Relaxed structures from a DFT study of these cases:
- an O vacancy near the interface of amorphous HfO2 on amorphous In2O3
- an O vacancy with added Cl near the interface of amorphous HfO2 on amorphous In2O3

They can include metastable forms and reference structures, such as a clean host or a free molecule. Learned potentials proposed many of the starting structures, and made any amorphous part.

A periodic cell (Hf40In52O157, charge +2), relaxed in HSE06:
249
Lattice="11 0 0 0 11 0 0 0 26.2338" pbc="T T T"
O 10.88 9.498 0.029
Hf 5.474 5.552 0.32
O 9.503 7.198 0.345
Hf 7.702 8.128 0.259
O 5.776 9.477 0.29
O 10.951 4.547 0.437
O 1.044 0.86 0.545
In 9.814 0.225 0.638
O 3.784 6.496 0.563
O 7.725 0.837 0.732
In 1.719 5.714 0.734
O 2.693 3.694 0.986
O 2.753 9.743 1.095
In 5.716 0.374 1.389
In 0.753 2.875 1.351
In 4.226 8.336 1.421
O 3.78 1.32 1.593
O 6.427 7.192 1.636
O 8.626 9.355 1.709
O 9.89 1.974 1.882
In 10.689 8.383 1.933
In 7.938 2.877 2.021
O 5.549 4.656 2.088
O 1.487 7.354 2.13
In 2.108 0.2 2.433
O 6.111 2.063 2.613
In 4.187 3.121 2.676
O 1.017 4.878 2.89
O 8.254 4.727 3.037
O 0.187 10.242 3.076
O 1.356 2.02 3.258
O 5.621 10.261 3.251
In 6.531 5.951 3.415
O 4.169 7.636 3.418
In 7.437 9.247 3.359
In 10.135 5.386 3.593
In 2.326 6.55 3.842
O 10.035 7.486 3.77
In 10.295 1.504 3.904
O 8.257 2.041 4.096
O 3.488 4.562 4.162
In 6.341 1.018 4.549
O 7.172 7.595 4.462
O 2.663 10.63 4.477
O 4.369 2.069 4.635
In 1.569 3.689 4.618
O 10.432 3.498 4.741
In 4.194 9.13 4.882
In 0.783 9.681 5.031
O 7.854 10.475 4.966
O 6.389 5.058 5.394
O 2.204 8.143 5.376
In 8.289 3.642 5.472
O 1.295 5.659 5.592
In 8.942 7.57 5.632
O 10.7 0.544 5.678
O 9.213 5.54 5.679
In 4.772 3.782 5.793
In 3.199 0.969 6.072
O 6.694 2.447 6.211
O 5.071 10.743 6.168
O 1.833 2.653 6.398
O 10.341 8.97 6.464
In 8.981 10.654 6.64
O 4.61 7.967 6.666
In 10.76 5.012 6.993
In 2.601 6.815 7.047
In 6.004 6.378 7.093
O 4.159 5.266 7.226
O 7.546 7.898 7.165
O 9.665 3.183 7.446
O 1.911 0.017 7.518
In 0.347 1.669 7.495
O 4.203 2.404 7.477
In 5.751 9.39 7.839
In 6.007 1.428 7.856
O 7.419 10.826 8.081
O 1.542 5.124 8.165
O 10.067 6.528 8.3
O 10.13 0.179 8.355
In 2.986 3.739 8.512
In 0.329 9.332 8.473
O 7.243 5.218 8.612
O 1.71 7.78 8.709
O 4.784 10.996 9.022
In 8.23 7.205 9.054
O 5.956 7.784 9.169
O 1.538 2.291 9.339
In 8.68 3.533 9.327
In 2.736 0.5 9.458
O 6.638 2.446 9.589
In 0.62 6.128 9.734
O 9.535 8.898 9.67
O 10.386 4.447 10.026
In 8.7 10.857 9.98
O 4.028 4.328 10.183
In 6.026 4.544 10.198
O 1.321 10.188 10.176
O 9.353 1.84 10.633
In 5.68 0.854 10.854
O 6.84 10.079 10.943
In 0.388 3.011 11.06
O 7.897 7.257 11.194
In 5.769 8.07 11.213
O 3.684 1.101 11.272
O 7.804 4.302 11.319
In 2.01 8.725 11.375
O 1.653 4.941 11.519
O 0.43 7.32 11.47
O 3.66 7.657 11.662
O 5.716 5.962 11.765
In 9.6 8.238 11.759
In 3.659 5.476 12.01
O 9.237 10.239 12.133
In 8.349 2.655 12.423
O 6.789 1.271 12.522
O 1.051 1.797 12.681
In 7.651 5.838 12.817
In 3.144 2.182 12.949
O 10.251 3.772 12.878
In 0.254 5.589 13.001
O 1.291 9.728 13.047
O 4.465 3.704 13.092
In 10.748 0.111 13.175
O 5.816 8.835 13.225
In 7.316 10.344 13.207
O 9.522 6.873 13.433
O 9.349 1.582 13.952
O 7.284 3.661 14.187
O 3.988 6.029 14.189
O 1.58 4.069 14.255
O 3.637 1.02 14.551
Hf 0.178 2.712 14.595
O 6.567 6.223 14.599
O 8.878 9.22 14.733
Hf 5.382 4.316 14.809
O 0.77 6.481 14.811
Hf 4.874 7.918 14.785
In 2.267 10.409 14.75
O 7.002 0.309 15.121
O 0.557 0.611 15.09
Hf 10.379 7.931 15.363
Hf 2.446 5.524 15.547
O 4.066 9.689 15.526
Hf 7.999 2.194 15.553
O 9.695 3.6 15.665
O 1.194 8.846 15.661
O 3.629 3.867 15.932
O 6.319 8.403 15.98
Hf 4.988 0.598 16.092
O 5.934 2.548 16.143
O 9.237 6.426 16.319
O 3.38 7.246 16.314
Hf 8.141 10.056 16.524
O 9.188 0.812 16.558
O 0.926 2.478 16.595
Hf 7.226 6.773 16.602
O 5.776 5.285 16.728
O 10.074 9.304 16.987
Hf 9.406 4.615 17.35
Hf 0.146 0.765 17.359
O 1.802 5.044 17.394
Hf 2.17 8.439 17.392
O 6.248 10.65 17.434
O 3.697 1.038 17.525
O 8.037 3.131 17.466
Hf 2.613 3.1 17.634
O 7.909 8.307 17.829
O 1.545 10.369 17.825
Hf 6.27 3.908 18.034
O 0.601 7.397 18.071
O 7.697 5.518 18.307
O 4.453 3.292 18.555
O 10.661 4.368 18.786
O 8.48 10.363 18.801
O 1.568 1.635 18.903
Hf 9.926 8.57 18.922
O 10.148 1.489 19.025
O 3.201 9.008 19.099
Hf 6.578 9.629 19.114
Hf 2.963 0.097 19.346
Hf 1.228 5.769 19.389
O 5.859 7.78 19.359
O 2.183 3.852 19.62
O 3.123 6.308 19.56
O 4.98 10.631 19.93
O 9.013 7.164 19.969
Hf 0.296 2.853 20.131
O 6.116 4.429 20.09
Hf 7.123 6.359 20.303
O 10.485 9.887 20.303
Hf 8.972 0.551 20.431
Hf 4.128 3.571 20.536
Hf 4.023 7.685 20.508
O 7.226 1.75 20.606
O 0.456 7.426 20.582
O 3.695 1.615 20.785
O 7.217 10.171 21.047
O 0.318 4.861 21.152
O 1.953 10.673 21.179
O 9.643 2.398 21.329
O 8.45 5.065 21.302
O 5.45 6.676 21.534
Hf 5.668 0.698 21.562
Hf 0.856 9.049 21.771
Hf 7.448 3.438 21.855
O 3.238 4.657 21.947
Hf 9.907 6.479 21.869
O 1.143 2.415 21.973
O 2.765 8.029 22.043
O 7.799 7.503 22.062
O 5.395 2.779 22.154
O 9.316 0.071 22.389
O 10.005 8.462 22.662
O 4.271 10.869 22.732
Hf 2.52 1.02 22.795
Hf 8.049 9.508 22.901
Hf 1.353 4.397 22.99
O 0.697 6.418 23.13
O 6.444 4.771 23.158
Hf 10.26 1.711 23.28
Hf 6.445 6.789 23.436
O 6.786 0.281 23.497
O 8.247 2.741 23.514
Hf 4.431 4.368 23.623
O 6.15 8.815 23.647
O 0.852 0.514 23.782
O 3.021 2.778 23.8
O 1.13 8.963 23.863
O 10.809 3.576 23.99
O 9.289 6.209 23.952
O 4.556 6.405 24.047
Hf 2.583 7.255 24.043
O 2.523 5.176 24.44
Hf 5.012 10.27 24.564
Hf 10.447 7.835 24.737
O 8.558 8.964 24.818
O 3.158 0.437 24.863
O 3.479 8.905 24.922
O 9.383 1.061 25.009
Hf 7.455 1.717 25.101
In 9.438 4.618 25.282
O 6.884 6.538 25.445
O 4.981 3.892 25.524
Hf 1.764 10.128 25.528
O 5.498 1.114 25.573
O 1.216 7.229 25.611
In 3.563 2.253 25.873
O 7.899 3.509 26.167

A periodic cell (Hf40In52O157, charge +1, net moment 1 μB), relaxed in HSE06:
249
Lattice="11 0 0 0 11 0 0 0 26.2338" pbc="T T T"
O 10.878 9.491 0.026
Hf 5.524 5.524 0.345
O 9.517 7.182 0.327
Hf 7.715 8.113 0.255
O 5.784 9.462 0.296
O 10.987 4.527 0.386
O 3.829 6.469 0.541
In 9.834 0.229 0.649
O 1.04 0.854 0.57
In 1.758 5.681 0.633
O 7.736 0.833 0.74
O 2.705 3.674 0.997
O 2.738 9.714 1.107
In 5.723 0.356 1.4
In 0.749 2.894 1.409
In 4.229 8.318 1.396
O 3.778 1.292 1.607
O 6.465 7.15 1.632
O 8.623 9.331 1.716
O 9.887 1.969 1.92
In 10.696 8.34 1.925
In 7.933 2.869 2.036
O 5.558 4.63 2.117
O 1.472 7.253 2.089
In 2.095 0.175 2.452
O 6.109 2.038 2.625
In 4.188 3.094 2.694
O 0.974 4.773 2.887
O 8.275 4.738 2.98
O 0.192 10.185 3.068
O 1.338 1.976 3.294
O 5.62 10.244 3.267
In 6.562 5.929 3.432
O 4.166 7.622 3.386
In 7.449 9.243 3.378
In 10.135 5.363 3.622
In 2.332 6.496 3.8
O 10.047 7.469 3.786
In 10.27 1.499 3.949
O 8.232 2.058 4.124
O 3.468 4.545 4.16
O 7.177 7.585 4.471
O 2.631 10.611 4.521
In 6.317 1.007 4.577
In 1.562 3.645 4.641
O 4.345 2.053 4.655
O 10.423 3.471 4.812
In 4.171 9.111 4.864
In 0.741 9.621 5.032
O 7.841 10.482 4.983
O 2.187 8.093 5.304
O 6.383 5.04 5.412
In 8.269 3.606 5.553
O 1.264 5.625 5.562
O 10.668 0.503 5.701
O 9.181 5.514 5.662
In 8.93 7.543 5.669
In 4.757 3.771 5.809
In 3.169 0.929 6.133
O 6.664 2.418 6.248
O 5.032 10.734 6.194
O 1.795 2.586 6.414
O 10.311 8.943 6.479
O 4.58 7.97 6.644
In 8.949 10.602 6.683
In 10.732 4.974 6.97
In 2.572 6.784 6.992
In 5.971 6.389 7.12
O 4.131 5.266 7.212
O 7.522 7.895 7.188
In 0.306 1.632 7.528
O 4.173 2.415 7.473
O 9.611 3.17 7.469
O 1.86 10.969 7.629
In 5.96 1.431 7.908
In 5.658 9.402 7.878
O 1.504 5.063 8.139
O 7.364 10.816 8.111
O 9.988 6.457 8.285
O 10.089 0.158 8.397
In 2.939 3.692 8.547
O 7.215 5.226 8.633
O 1.629 7.741 8.572
In 0.339 9.347 8.566
O 4.69 0.028 9.053
In 8.199 7.228 9.09
O 5.875 7.777 9.161
O 1.479 2.242 9.36
In 8.666 3.586 9.361
In 2.645 0.432 9.603
O 6.561 2.462 9.629
In 0.597 6.128 9.67
O 9.512 8.902 9.686
In 8.601 10.863 10.001
O 10.387 4.444 10.088
O 3.991 4.363 10.162
In 5.985 4.553 10.205
O 1.309 10.065 10.392
O 9.274 1.876 10.621
In 5.561 0.923 10.91
O 6.641 10.1 10.947
In 0.34 2.931 11.088
O 7.842 7.37 11.209
In 5.644 8.112 11.209
O 3.579 1.219 11.339
O 7.766 4.334 11.341
O 0.4 7.216 11.404
O 1.655 4.801 11.572
O 5.664 6.004 11.733
O 3.535 7.632 11.66
In 9.614 8.293 11.803
In 1.855 8.731 11.856
In 3.615 5.476 12.01
O 9.036 10.326 12.062
In 8.296 2.67 12.442
O 6.727 1.305 12.54
O 0.936 1.624 12.698
In 7.591 5.914 12.776
O 10.244 3.703 12.899
In 0.173 5.552 12.902
In 3.022 2.301 13.056
O 4.49 3.715 13.087
In 7.182 10.351 13.197
In 10.503 0.019 13.319
O 5.67 8.86 13.253
O 0.154 9.035 13.272
O 9.451 6.793 13.387
O 9.271 1.584 13.994
O 7.27 3.653 14.229
O 1.663 3.886 14.225
O 3.955 6.025 14.185
O 3.654 1.026 14.557
Hf 0.162 2.642 14.59
O 6.517 6.248 14.572
In 2.319 10.372 14.586
O 0.773 6.414 14.713
O 8.764 9.273 14.669
Hf 5.38 4.326 14.807
Hf 4.837 7.905 14.837
O 6.946 0.332 15.137
O 0.569 0.536 15.086
Hf 10.458 8.035 15.111
Hf 2.423 5.489 15.518
Hf 7.974 2.203 15.592
O 1.291 8.834 15.605
O 9.723 3.584 15.67
O 4.009 9.678 15.687
O 3.638 3.865 15.939
O 6.326 8.413 15.976
Hf 4.969 0.592 16.119
O 5.93 2.562 16.207
O 9.26 6.444 16.246
O 3.382 7.172 16.333
Hf 8.128 10.044 16.483
O 9.184 0.801 16.553
O 0.942 2.428 16.586
Hf 7.275 6.782 16.553
O 5.804 5.308 16.712
O 10.092 9.289 16.872
Hf 9.442 4.659 17.31
Hf 0.144 0.744 17.361
O 1.769 5.022 17.369
Hf 2.23 8.473 17.357
O 6.255 10.659 17.449
O 8.067 3.17 17.474
O 3.696 1.066 17.567
Hf 2.615 3.09 17.639
O 7.931 8.316 17.81
O 1.528 10.36 17.862
Hf 6.283 3.928 18.015
O 0.673 7.434 18.091
O 7.718 5.551 18.281
O 4.454 3.34 18.552
O 10.662 4.391 18.789
Hf 9.942 8.577 18.836
O 8.512 10.357 18.787
O 1.565 1.638 18.918
O 10.149 1.496 19.024
O 3.238 9.01 19.094
Hf 6.602 9.638 19.111
Hf 2.968 0.103 19.352
Hf 1.246 5.781 19.374
O 5.884 7.795 19.357
O 2.185 3.856 19.618
O 3.159 6.276 19.568
O 9.062 7.173 19.939
O 4.997 10.64 19.937
Hf 0.295 2.868 20.124
O 6.151 4.431 20.082
Hf 7.163 6.367 20.265
O 10.505 9.863 20.264
Hf 8.99 0.545 20.423
Hf 4.138 3.594 20.528
Hf 4.048 7.675 20.492
O 7.242 1.75 20.608
O 0.504 7.398 20.608
O 3.711 1.633 20.778
O 7.238 10.184 21.044
O 0.329 4.861 21.16
O 1.962 10.686 21.188
O 9.647 2.402 21.33
O 8.465 5.077 21.297
O 5.482 6.659 21.507
Hf 5.676 0.712 21.554
Hf 0.865 9.049 21.743
Hf 7.462 3.446 21.845
Hf 9.932 6.482 21.851
O 1.147 2.418 21.974
O 3.241 4.656 21.961
O 7.817 7.516 22.039
O 2.793 8.04 22.029
O 5.407 2.793 22.148
O 9.347 0.063 22.381
O 10.023 8.464 22.651
O 4.283 10.891 22.741
Hf 2.52 1.027 22.803
Hf 8.065 9.508 22.892
Hf 1.36 4.399 22.993
O 0.71 6.42 23.143
O 6.46 4.766 23.171
Hf 10.265 1.717 23.28
Hf 6.456 6.788 23.406
O 6.802 0.28 23.505
O 8.248 2.735 23.511
Hf 4.447 4.367 23.627
O 6.159 8.816 23.634
O 0.86 0.535 23.804
O 3.03 2.78 23.811
O 1.147 8.981 23.84
O 9.299 6.213 23.94
O 10.802 3.585 23.974
O 4.555 6.41 23.988
Hf 2.603 7.269 24.015
O 2.524 5.183 24.467
Hf 5.025 10.272 24.559
Hf 10.463 7.835 24.719
O 8.568 8.955 24.808
O 3.163 0.428 24.877
O 3.496 8.902 24.923
O 9.391 1.065 25.016
Hf 7.464 1.713 25.104
In 9.437 4.624 25.277
O 6.882 6.54 25.427
O 4.989 3.886 25.529
Hf 1.766 10.115 25.534
O 5.507 1.105 25.584
O 1.245 7.27 25.597
In 3.566 2.242 25.885
O 7.896 3.515 26.171

A periodic cell (ClHf40In52O157, charge +2, net moment 1 μB), relaxed in r2SCAN:
250
Lattice="11 0 0 0 11 0 0 0 26.2338" pbc="T T T"
O 10.875 9.457 0.017
Hf 7.713 8.118 0.215
Hf 5.543 5.48 0.335
O 9.519 7.155 0.319
O 5.837 9.467 0.257
O 10.969 4.529 0.43
In 1.825 5.612 0.516
In 9.79 0.178 0.634
O 1.055 0.773 0.553
O 3.858 6.447 0.579
O 7.716 0.85 0.73
O 2.694 3.632 0.982
O 2.711 9.559 1.183
In 0.735 2.793 1.262
In 5.736 0.337 1.388
In 4.368 8.299 1.442
O 3.775 1.234 1.582
O 6.449 7.211 1.658
O 8.62 9.351 1.681
O 9.875 1.951 1.861
In 10.634 8.356 1.915
In 7.914 2.882 2.034
O 5.554 4.6 2.11
O 1.454 7.201 2.1
In 2.111 0.146 2.45
O 6.091 2.013 2.633
In 4.166 3.05 2.688
O 8.234 4.78 2.938
O 1.047 5.075 2.85
O 0.178 10.2 3.044
O 1.367 2.04 3.203
O 5.576 10.151 3.215
O 4.229 7.534 3.438
In 7.44 9.175 3.354
In 6.483 5.933 3.455
In 10.095 5.402 3.582
O 10.021 7.517 3.779
In 10.277 1.483 3.887
In 2.418 6.483 3.887
O 8.235 2.059 4.102
O 3.479 4.514 4.156
O 7.154 7.563 4.517
O 2.626 10.585 4.489
In 6.302 0.974 4.568
O 4.316 2.007 4.638
O 10.451 3.504 4.621
In 1.563 3.655 4.623
In 4.194 9.09 4.888
O 7.83 10.468 4.927
In 0.732 9.614 5.03
O 2.195 8.091 5.332
O 6.387 4.998 5.411
In 8.246 3.6 5.536
O 9.202 5.494 5.638
O 1.275 5.608 5.579
O 10.656 0.499 5.654
In 8.92 7.521 5.713
In 4.756 3.715 5.823
In 3.143 0.894 6.122
O 6.641 2.378 6.235
O 5.038 10.701 6.18
O 1.769 2.568 6.377
O 10.303 8.939 6.476
In 8.915 10.608 6.649
O 4.564 7.922 6.673
In 10.734 4.952 6.988
In 2.588 6.767 7.058
O 4.137 5.207 7.217
In 5.97 6.335 7.153
O 7.505 7.889 7.214
O 9.577 3.127 7.354
In 0.285 1.604 7.502
O 4.14 2.345 7.476
O 1.828 10.916 7.576
In 5.929 1.361 7.89
In 5.664 9.328 7.917
O 1.535 5.044 8.124
O 7.338 10.764 8.1
O 10.017 6.499 8.24
O 10.045 0.143 8.364
In 0.277 9.294 8.526
In 2.941 3.641 8.578
O 7.236 5.17 8.598
O 1.645 7.729 8.662
In 8.206 7.173 9.113
O 4.655 10.94 9.051
O 5.875 7.664 9.179
O 1.437 2.203 9.31
In 8.619 3.475 9.3
In 2.61 0.399 9.574
O 6.574 2.416 9.595
In 0.595 6.042 9.677
O 9.481 8.871 9.7
O 10.384 4.332 9.903
In 8.579 10.819 9.994
O 4.005 4.388 10.143
In 6.003 4.538 10.215
O 1.198 10.081 10.341
O 9.272 1.812 10.613
In 5.538 0.879 10.888
O 6.623 10.053 10.943
O 3.586 1.484 11.144
In 0.325 2.906 11.058
O 7.833 7.294 11.227
In 5.641 8.02 11.237
O 7.804 4.293 11.295
O 0.285 7.117 11.393
O 1.605 4.763 11.514
O 3.501 7.467 11.464
In 1.794 8.558 11.596
O 5.683 5.919 11.815
In 9.56 8.274 11.848
In 3.598 5.413 12.008
O 9.019 10.328 12.078
In 8.273 2.62 12.413
O 6.658 1.289 12.559
O 0.958 1.636 12.709
In 7.609 5.827 12.831
O 10.22 3.682 12.852
In 0.172 5.517 12.946
Cl 3.206 10.105 12.893
In 3.052 2.223 13.043
O 4.449 3.715 13.143
In 10.578 0.008 13.243
O 0.173 8.999 13.226
In 7.188 10.342 13.22
O 5.8 8.743 13.279
O 9.442 6.776 13.445
O 9.269 1.58 13.982
O 7.269 3.725 14.182
O 1.61 3.958 14.241
O 3.955 6.081 14.212
Hf 0.145 2.661 14.584
O 6.525 6.279 14.628
O 0.776 6.447 14.72
O 8.781 9.29 14.714
O 3.605 1.253 14.805
Hf 5.365 4.391 14.826
Hf 4.848 7.975 14.882
O 0.449 0.558 15.103
Hf 10.492 8.069 15.082
O 6.955 0.38 15.153
In 2.288 10.628 15.203
Hf 2.418 5.526 15.531
Hf 7.994 2.272 15.571
O 9.736 3.652 15.638
O 1.328 8.805 15.604
O 4.119 9.768 15.796
O 3.628 3.924 15.973
O 6.343 8.467 16.029
Hf 5.047 0.685 16.183
O 5.965 2.646 16.217
O 9.298 6.511 16.275
O 3.401 7.201 16.393
Hf 8.154 10.105 16.502
O 9.157 0.89 16.584
O 0.934 2.41 16.603
Hf 7.293 6.82 16.556
O 5.8 5.365 16.755
O 10.172 9.469 16.929
Hf 9.483 4.714 17.309
Hf 0.088 0.74 17.403
O 1.73 5.048 17.382
Hf 2.217 8.435 17.403
O 8.102 3.238 17.458
O 6.317 10.743 17.509
Hf 2.615 3.112 17.64
O 1.719 10.466 17.601
O 3.777 1.156 17.66
O 7.983 8.365 17.816
Hf 6.31 3.98 18.029
O 0.636 7.445 18.121
O 7.75 5.598 18.299
O 4.45 3.455 18.547
O 10.652 4.41 18.831
Hf 9.935 8.609 18.829
O 8.533 10.39 18.824
O 10.112 1.545 19.044
O 1.531 1.603 18.954
Hf 6.626 9.65 19.125
O 3.123 9.025 19.165
Hf 2.992 0.131 19.343
O 5.89 7.799 19.335
Hf 1.246 5.784 19.404
O 2.177 3.85 19.631
O 3.171 6.279 19.578
O 9.091 7.195 19.96
O 4.986 10.594 19.957
Hf 0.288 2.878 20.142
O 6.18 4.446 20.109
O 10.588 9.889 20.219
Hf 7.183 6.385 20.262
Hf 8.972 0.585 20.44
Hf 4.144 3.626 20.524
Hf 4.067 7.689 20.494
O 7.234 1.765 20.598
O 3.752 1.655 20.739
O 0.553 7.383 20.656
O 7.239 10.198 21.057
O 0.34 4.867 21.201
O 1.988 10.715 21.211
O 8.481 5.097 21.307
O 9.626 2.448 21.356
Hf 5.663 0.725 21.548
O 5.498 6.667 21.518
Hf 0.897 9.066 21.732
Hf 7.487 3.457 21.839
Hf 9.947 6.494 21.855
O 1.139 2.42 21.997
O 3.238 4.672 21.987
O 7.83 7.544 22.035
O 2.831 8.038 22.05
O 5.41 2.809 22.167
O 9.367 0.073 22.375
O 10.05 8.486 22.646
O 4.285 10.903 22.745
Hf 2.494 1.008 22.829
Hf 8.081 9.518 22.889
Hf 1.362 4.394 23.025
O 6.49 4.76 23.192
O 0.696 6.415 23.217
Hf 10.265 1.731 23.294
Hf 6.492 6.779 23.403
O 6.816 0.289 23.503
O 8.257 2.761 23.527
Hf 4.48 4.346 23.616
O 6.182 8.806 23.65
O 0.84 0.535 23.823
O 3.031 2.772 23.819
O 1.185 8.981 23.835
O 9.261 6.237 23.93
O 10.814 3.59 24.029
O 4.58 6.387 23.999
Hf 2.647 7.269 24.012
O 2.521 5.18 24.529
Hf 5.043 10.267 24.544
Hf 10.491 7.827 24.704
O 8.599 8.973 24.809
O 3.15 0.371 24.896
O 3.545 8.866 24.941
O 9.379 1.072 25.021
Hf 7.45 1.729 25.091
In 9.405 4.659 25.298
O 6.9 6.524 25.443
O 4.988 3.863 25.528
O 5.497 1.107 25.565
O 1.293 7.324 25.634
Hf 1.795 10.025 25.57
In 3.578 2.204 25.865
O 7.846 3.548 26.175

A periodic cell (ClHf40In52O157, charge +3), relaxed in r2SCAN:
250
Lattice="11 0 0 0 11 0 0 0 26.2338" pbc="T T T"
O 10.891 9.466 0.011
Hf 7.718 8.125 0.206
Hf 5.596 5.46 0.336
O 9.525 7.154 0.295
O 5.846 9.465 0.26
O 10.997 4.537 0.421
In 1.859 5.609 0.457
O 3.905 6.432 0.537
In 9.808 0.192 0.642
O 1.061 0.793 0.576
O 7.723 0.873 0.749
O 2.707 3.641 0.999
O 2.734 9.578 1.162
In 5.736 0.332 1.394
In 0.746 2.839 1.355
In 4.36 8.281 1.412
O 3.777 1.24 1.591
O 6.487 7.187 1.649
O 8.644 9.349 1.667
O 9.884 1.958 1.89
In 10.678 8.311 1.89
In 7.913 2.865 2.045
O 1.42 7.077 2.048
O 5.562 4.58 2.114
In 2.117 0.126 2.457
O 6.095 1.992 2.665
In 4.172 3.041 2.702
O 0.968 4.83 2.926
O 8.206 4.726 3.04
O 0.19 10.155 3.043
O 5.58 10.134 3.218
O 1.359 1.972 3.258
In 7.452 9.165 3.325
O 4.232 7.483 3.402
In 6.44 5.934 3.463
In 10.08 5.373 3.618
In 2.379 6.43 3.812
O 10.008 7.487 3.762
In 10.268 1.425 3.905
O 8.234 2.016 4.115
O 3.464 4.496 4.162
O 7.12 7.57 4.509
O 2.633 10.542 4.5
In 6.292 0.933 4.586
O 4.302 1.987 4.651
O 10.417 3.439 4.709
In 1.553 3.604 4.653
In 4.201 9.042 4.858
O 7.844 10.431 4.927
In 0.733 9.562 5.025
O 2.196 8.034 5.278
O 6.37 4.993 5.421
In 8.223 3.599 5.516
O 1.254 5.58 5.571
O 10.664 0.447 5.671
O 9.198 5.491 5.674
In 8.888 7.519 5.674
In 4.751 3.692 5.83
In 3.144 0.855 6.128
O 6.633 2.368 6.233
O 5.045 10.674 6.175
O 1.775 2.542 6.407
O 10.304 8.883 6.489
O 4.556 7.899 6.661
In 8.919 10.562 6.657
In 10.733 4.915 6.992
In 2.581 6.727 7.008
O 4.125 5.181 7.222
In 5.959 6.318 7.156
O 7.51 7.864 7.216
O 9.571 3.109 7.386
In 0.273 1.581 7.509
O 4.14 2.315 7.485
O 1.827 10.897 7.593
In 5.936 1.347 7.893
In 5.653 9.317 7.901
O 1.523 5.006 8.125
O 7.339 10.748 8.1
O 10.005 6.392 8.343
O 10.044 0.118 8.374
In 0.292 9.292 8.537
In 2.941 3.611 8.579
O 7.221 5.165 8.607
O 1.612 7.685 8.599
In 8.178 7.169 9.129
O 4.657 10.924 9.053
O 5.869 7.665 9.179
O 1.421 2.188 9.322
In 8.601 3.474 9.301
In 2.614 0.385 9.581
O 6.568 2.41 9.599
In 0.674 6.021 9.715
O 9.48 8.847 9.693
O 10.37 4.351 9.927
In 8.579 10.807 9.992
O 3.988 4.395 10.142
In 5.986 4.526 10.219
O 1.22 10.048 10.344
O 9.274 1.82 10.612
In 5.536 0.867 10.884
O 6.628 10.049 10.945
O 3.588 1.487 11.135
In 0.313 2.882 11.061
O 7.816 7.297 11.238
In 5.628 8.025 11.236
O 7.792 4.297 11.292
O 0.292 7.117 11.404
O 3.479 7.46 11.444
O 1.594 4.759 11.497
In 1.783 8.569 11.669
O 5.674 5.922 11.813
In 9.559 8.268 11.844
In 3.591 5.413 12.015
O 9.026 10.326 12.065
In 8.263 2.624 12.412
O 6.658 1.282 12.554
O 0.957 1.635 12.716
O 10.215 3.685 12.829
In 7.602 5.829 12.84
Cl 3.224 10.119 12.904
In 3.055 2.216 13.036
In 0.164 5.52 12.954
O 4.439 3.721 13.141
O 0.175 9.004 13.229
In 7.194 10.335 13.221
In 10.555 0.005 13.271
O 5.794 8.745 13.271
O 9.435 6.782 13.444
O 9.269 1.596 13.98
O 7.263 3.737 14.169
O 1.595 3.983 14.23
O 3.949 6.096 14.203
Hf 0.147 2.667 14.586
O 6.517 6.288 14.631
O 0.773 6.466 14.717
O 8.794 9.327 14.693
O 3.601 1.266 14.807
Hf 5.359 4.403 14.829
Hf 4.849 7.99 14.886
O 6.955 0.395 15.147
O 0.448 0.569 15.109
Hf 10.491 8.082 15.092
In 2.289 10.644 15.223
Hf 2.414 5.544 15.53
Hf 7.994 2.286 15.57
O 9.733 3.672 15.621
O 1.332 8.814 15.605
O 4.126 9.781 15.8
O 3.62 3.939 15.964
O 6.365 8.491 16.008
Hf 5.049 0.701 16.183
O 5.964 2.663 16.212
O 9.294 6.529 16.27
O 3.403 7.214 16.391
Hf 8.15 10.12 16.496
O 9.156 0.904 16.581
O 0.929 2.428 16.599
Hf 7.291 6.835 16.56
O 5.798 5.378 16.756
O 10.165 9.471 16.913
Hf 9.488 4.729 17.303
Hf 0.086 0.759 17.407
O 1.722 5.063 17.377
Hf 2.219 8.446 17.407
O 8.107 3.254 17.45
O 6.321 10.762 17.507
Hf 2.612 3.128 17.641
O 1.715 10.481 17.594
O 3.775 1.172 17.657
O 7.979 8.382 17.815
Hf 6.314 3.993 18.029
O 0.634 7.462 18.125
O 7.755 5.611 18.294
O 4.449 3.473 18.539
O 10.65 4.426 18.831
Hf 9.929 8.627 18.821
O 8.54 10.407 18.821
O 1.529 1.623 18.948
O 10.11 1.565 19.045
Hf 6.63 9.67 19.125
O 3.123 9.051 19.159
Hf 2.994 0.152 19.343
O 5.894 7.818 19.32
Hf 1.247 5.798 19.402
O 2.178 3.868 19.628
O 3.168 6.307 19.556
O 9.1 7.21 19.956
O 4.988 10.61 19.956
Hf 0.285 2.896 20.144
O 6.184 4.461 20.103
O 10.597 9.902 20.208
Hf 7.188 6.399 20.254
Hf 8.97 0.606 20.442
Hf 4.15 3.644 20.518
Hf 4.073 7.709 20.475
O 7.236 1.784 20.598
O 3.758 1.673 20.734
O 0.562 7.392 20.661
O 7.244 10.22 21.056
O 0.341 4.881 21.205
O 1.987 10.742 21.21
O 8.483 5.114 21.302
O 9.625 2.467 21.361
Hf 5.664 0.746 21.546
O 5.503 6.685 21.497
Hf 0.901 9.091 21.723
Hf 7.492 3.476 21.843
Hf 9.947 6.511 21.85
O 1.141 2.436 21.996
O 3.243 4.691 21.977
O 7.834 7.561 22.031
O 2.84 8.071 22.031
O 5.412 2.83 22.165
O 9.375 0.092 22.375
O 10.054 8.506 22.636
O 4.288 10.925 22.747
Hf 2.496 1.029 22.831
Hf 8.084 9.539 22.887
Hf 1.374 4.397 23.018
O 6.494 4.784 23.185
O 0.737 6.448 23.188
Hf 10.264 1.754 23.305
Hf 6.479 6.805 23.387
O 6.819 0.313 23.509
O 8.257 2.782 23.537
Hf 4.486 4.363 23.607
O 6.187 8.83 23.647
O 0.845 0.567 23.842
O 3.027 2.797 23.814
O 1.192 9.017 23.823
O 9.306 6.254 23.922
O 10.814 3.619 24.022
O 4.571 6.412 23.954
Hf 2.661 7.301 23.982
O 2.528 5.2 24.523
Hf 5.051 10.291 24.543
Hf 10.489 7.869 24.69
O 8.608 8.996 24.805
O 3.16 0.402 24.894
O 3.546 8.891 24.934
O 9.378 1.09 25.032
Hf 7.453 1.751 25.101
In 9.418 4.691 25.312
O 6.909 6.537 25.418
O 4.999 3.868 25.514
O 5.505 1.117 25.58
O 1.29 7.328 25.602
Hf 1.8 10.063 25.561
In 3.577 2.224 25.872
O 7.842 3.587 26.196
